Relaxed crystal structures

Ta2N (P-31m), no spin, relaxed in r2SCAN:
{"group": "P-31m", "cell": {"a": 5.292, "c": 4.928}, "sites": [["Ta", "6k", 0.3333, 0, 0.2466], ["N", "2d", "1/3", "2/3", 0.5], ["N", "1a", 0, 0, 0]]}
